Relaxed surfaces of GeNi3 (Pmmn)

Miller indices refer to the conventional cell with roughly a = 5.0 Å, b = 4.1 Å, c = 4.3 Å. A slab's termination, or an adsorbate's site, needn't be the most stable one. Unless it was free, the lattice is the bulk crystal's, which may come from another functional.

A (001) slab (6 Ge and 18 Ni atoms), relaxed in r2SCAN:
24
Lattice="4.0681 0 0 0 5.0756 0 0 0 25.2441" pbc="T T F"
Ge 3.051 1.269 7.052
Ni 3.051 3.807 7.067
Ni 1.017 2.539 7.566
Ni 1.017 5.074 7.566
Ni 3.051 0.002 9.133
Ni 3.051 2.536 9.133
Ni 1.017 1.269 9.722
Ge 1.017 3.807 9.67
Ge 3.051 1.269 11.272
Ni 3.051 3.807 11.269
Ni 1.017 2.545 11.853
Ni 1.017 5.068 11.853
Ni 3.051 0.008 13.391
Ni 3.051 2.53 13.391
Ni 1.017 1.269 13.975
Ge 1.017 3.807 13.972
Ni 3.051 3.807 15.522
Ge 3.051 1.269 15.574
Ni 1.017 2.54 16.112
Ni 1.017 5.073 16.112
Ni 3.051 0.002 17.678
Ni 3.051 2.536 17.678
Ni 1.017 1.269 18.178
Ge 1.017 3.807 18.192

A (010) slab (6 Ge and 18 Ni atoms), relaxed in r2SCAN:
24
Lattice="4.2716 0 0 0 5.0756 0 0 0 24.1502" pbc="T T F"
Ge 3.075 3.807 6.937
Ni 0.956 0.005 7.044
Ni 3.08 1.269 6.961
Ni 0.956 2.533 7.044
Ni 3.609 0.004 8.989
Ge 1.444 1.269 9.043
Ni 3.609 2.534 8.989
Ni 1.461 3.807 9.08
Ni 2.953 1.269 11.006
Ge 2.977 3.807 11.024
Ni 0.815 2.539 11.097
Ni 0.815 5.074 11.097
Ni 3.457 0.001 13.053
Ge 1.295 1.269 13.126
Ni 3.457 2.537 13.053
Ni 1.318 3.807 13.144
Ni 2.811 1.269 15.07
Ge 2.828 3.807 15.107
Ni 0.663 2.541 15.161
Ni 0.663 5.072 15.161
Ni 3.315 2.543 17.106
Ni 3.315 5.071 17.106
Ge 1.197 1.269 17.214
Ni 1.192 3.807 17.19

A (201) slab (10 Ge and 30 Ni atoms), relaxed in r2SCAN:
40
Lattice="4.0681 0 0 0 9.9372 0 0 0 23.5174" pbc="T T F"
Ge 1.017 0.495 7.098
Ni 1.017 2.978 7.17
Ni 1.017 5.442 7.212
Ni 1.017 7.982 7.159
Ge 3.051 6.767 7.613
Ni 3.051 1.772 7.721
Ni 3.051 4.234 7.659
Ni 3.051 9.26 7.812
Ni 1.017 1.694 9.237
Ge 1.017 4.189 9.224
Ni 1.017 9.172 9.249
Ni 1.017 6.718 9.264
Ni 3.051 3.016 9.928
Ni 3.051 5.497 9.901
Ni 3.051 7.963 9.931
Ge 3.051 0.553 9.988
Ni 1.017 0.423 11.411
Ni 1.017 2.932 11.385
Ni 1.017 5.417 11.375
Ge 1.017 7.868 11.401
Ni 3.051 1.737 12.106
Ge 3.051 4.229 12.116
Ni 3.051 6.68 12.142
Ni 3.051 9.165 12.132
Ge 1.017 1.606 13.529
Ni 1.017 4.134 13.586
Ni 1.017 6.6 13.616
Ni 1.017 9.081 13.589
Ni 3.051 0.466 14.28
Ni 3.051 2.925 14.268
Ni 3.051 5.379 14.253
Ge 3.051 7.908 14.293
Ni 1.017 2.837 15.705
Ni 1.017 0.388 15.796
Ge 1.017 5.33 15.904
Ni 1.017 7.864 15.859
Ni 3.051 6.655 16.305
Ni 3.051 9.119 16.347
Ge 3.051 1.665 16.419
Ni 3.051 4.115 16.358

A (211) slab (12 Ge and 36 Ni atoms), relaxed in r2SCAN:
48
Lattice="5.8988 0 0 -0.2878 7.7766 0 0 0 23.8679" pbc="T T F"
Ge 5.566 3.726 7.011
Ni 4.097 5.75 7.042
Ni 1.27 1.875 7.066
Ni 2.48 7.646 7.076
Ni 1.462 5.401 7.248
Ge 0.024 7.406 7.184
Ni 4.669 1.492 7.3
Ni 3.126 3.517 7.303
Ge 2.827 1.523 8.894
Ni 1.246 3.497 8.898
Ni 5.601 5.419 8.934
Ni 4.079 7.369 8.92
Ni 0.294 1.218 9.2
Ni 4.649 3.15 9.236
Ge 3.067 5.116 9.155
Ni 1.544 7.028 9.201
Ni 4.336 1.229 10.834
Ni 2.792 3.179 10.833
Ni 1.258 5.128 10.841
Ge 5.627 7.06 10.847
Ni 1.842 0.925 11.106
Ge 0.28 2.877 11.102
Ni 4.641 4.803 11.11
Ni 3.097 6.75 11.111
Ni -0.003 0.956 12.757
Ni 4.351 2.904 12.758
Ge 2.814 4.829 12.765
Ni 1.252 6.781 12.762
Ge 3.365 0.646 13.021
Ni 1.835 2.578 13.027
Ni 0.301 4.528 13.034
Ni 4.656 6.478 13.034
Ni 4.343 4.557 14.632
Ni 1.549 0.678 14.667
Ge 0.027 2.591 14.713
Ni 2.8 6.489 14.668
Ni 4.914 0.338 14.948
Ni 3.391 2.288 14.933
Ni 1.847 4.209 14.969
Ge 0.267 6.183 14.974
Ni 1.632 2.305 16.619
Ni -0.033 4.189 16.565
Ni 4.323 6.214 16.568
Ge 3.069 0.301 16.684
Ni 0.613 0.061 16.792
Ni 4.895 1.957 16.826
Ni 1.823 5.832 16.802
Ge 3.426 3.98 16.857
